Relaxed structures from a DFT study of the aqueous cleavage of the Si-O bond of Si(OSiH3)2(CH3)-OSiH3 (a cluster model of a low-k organosilicate) by OH⁻ with N(CH3)4⁺; 3 further explicit waters, its parts already together

They can include metastable forms and fragments. Learned potentials proposed many of the starting structures.

The reactants' complex (5 C, 31 H, 1 N, 7 O and 4 Si atoms, singlet), relaxed in B3LYP-D4 in a continuum of water:
48
pbc="F F F"
C 3.35 -0.242 -1.151
Si 1.7 -0.828 -1.693
O 0.973 -1.714 -0.513
Si 0.077 -3.105 -0.413
O 1.749 -1.781 -3.014
Si 2.435 -2.314 -4.409
O 0.724 0.449 -2.036
Si -0.589 0.76 -3.001
O 1.997 1.852 1.998
C -1.239 0.969 0.757
N -2.417 0.403 1.491
C -3.242 1.525 2.046
C -1.936 -0.466 2.614
C -3.249 -0.411 0.548
O 1.425 2.827 -0.373
O 0.338 2.663 3.841
O 1.765 -0.755 2.193
H 3.265 0.379 -0.247
H 3.821 0.36 -1.943
H 4.004 -1.099 -0.925
H -0.309 -3.272 1.005
H -1.134 -2.986 -1.259
H 0.887 -4.261 -0.862
H 2.118 -3.752 -4.564
H 1.879 -1.554 -5.554
H 3.905 -2.125 -4.353
H -1.681 -0.19 -2.684
H -1.022 2.145 -2.718
H -0.206 0.623 -4.425
H 2.899 2.113 2.232
H -1.612 1.611 -0.049
H -0.638 1.553 1.46
H -0.649 0.142 0.353
H -3.587 2.148 1.213
H -4.097 1.096 2.583
H -2.617 2.111 2.729
H -1.322 0.145 3.286
H -2.809 -0.863 3.144
H -1.339 -1.281 2.192
H -4.105 -0.817 1.099
H -2.631 -1.223 0.149
H -3.59 0.24 -0.266
H 1.198 2.057 -0.921
H 1.655 2.441 0.536
H -0.485 2.874 3.376
H 0.983 2.36 3.112
H 1.866 0.25 2.105
H 1.494 -1.057 1.311

The products' complex (5 C, 31 H, 1 N, 7 O and 4 Si atoms, singlet), relaxed in B3LYP-D4 in a continuum of water:
48
pbc="F F F"
C 2.316 2.381 -0.895
Si 0.568 1.805 -0.852
O -0.022 1.872 0.677
Si -0.954 2.628 1.795
O -0.369 2.79 -1.776
Si -1.699 2.962 -2.724
O -1.732 -0.949 -1.165
Si -2.972 -0.318 -0.344
O -0.866 -3.431 -0.731
C 0.04 -1.307 2.139
N 1.531 -1.393 2.276
C 2.074 -0.057 2.689
C 1.882 -2.416 3.312
C 2.13 -1.789 0.959
O 0.532 -0.241 -4.149
O -1.977 -1.451 -3.762
O 0.477 0.269 -1.389
H 2.726 2.317 -1.916
H 2.389 3.427 -0.558
H 2.94 1.76 -0.233
H -1.866 3.6 1.145
H -0.077 3.346 2.753
H -1.746 1.615 2.529
H -1.32 3.739 -3.929
H -2.747 3.699 -1.978
H -2.228 1.641 -3.136
H -2.88 1.17 -0.233
H -4.285 -0.609 -0.996
H -3.062 -0.838 1.054
H -1.216 -3.946 -1.471
H -0.382 -1.016 3.108
H -0.192 -0.554 1.38
H -0.339 -2.289 1.833
H 3.162 -0.14 2.79
H 1.62 0.22 3.648
H 1.812 0.676 1.921
H 1.443 -2.109 4.269
H 1.475 -3.384 2.998
H 2.975 -2.469 3.393
H 1.841 -1.044 0.209
H 1.736 -2.774 0.683
H 3.219 -1.828 1.07
H 0.648 -0.013 -3.202
H -0.352 -0.672 -4.152
H -2.689 -0.89 -4.103
H -1.939 -1.251 -2.779
H -0.418 -0.235 -1.272
H -1.208 -2.504 -0.885

An intermediate (5 C, 31 H, 1 N, 7 O and 4 Si atoms, singlet), relaxed in B3LYP-D4 in a continuum of water:
48
pbc="F F F"
C 2.261 0.443 -2.447
Si 1.061 0.428 -1.003
O 1.081 -1.386 -0.812
Si 2.111 -2.267 0.095
O 0.893 2.207 -1.044
Si -0.278 3.325 -0.995
O 1.711 0.53 0.561
Si 2.245 1.822 1.419
O -0.62 0.305 -1.284
C -0.239 -0.624 3.359
N -1.59 -0.639 2.708
C -2.647 -0.847 3.749
C -1.646 -1.753 1.706
C -1.82 0.669 2.014
O -1.526 0.836 -3.802
O 0.069 -2.751 -2.977
O 0.162 -0.881 -5.097
H 2.618 -0.553 -2.745
H 3.136 1.063 -2.187
H 1.789 0.92 -3.321
H 3.525 -1.82 -0.036
H 2.047 -3.676 -0.387
H 1.771 -2.291 1.54
H -1.277 3.093 0.084
H -1.031 3.414 -2.28
H 0.337 4.659 -0.751
H 3.288 2.597 0.701
H 1.152 2.739 1.829
H 2.855 1.274 2.66
H -0.931 -0.608 -1.193
H 0.516 -0.483 2.579
H -0.087 -1.584 3.867
H -0.209 0.201 4.08
H -2.461 -1.807 4.246
H -2.591 -0.025 4.472
H -3.625 -0.856 3.254
H -2.634 -1.743 1.231
H -0.862 -1.59 0.959
H -1.482 -2.701 2.231
H -2.812 0.647 1.547
H -1.763 1.473 2.757
H -1.048 0.797 1.251
H -1.212 0.713 -2.871
H -1.429 1.785 -3.976
H 0.436 -2.261 -2.202
H 0.125 -2.113 -3.721
H 1.048 -0.489 -5.082
H -0.422 -0.194 -4.688
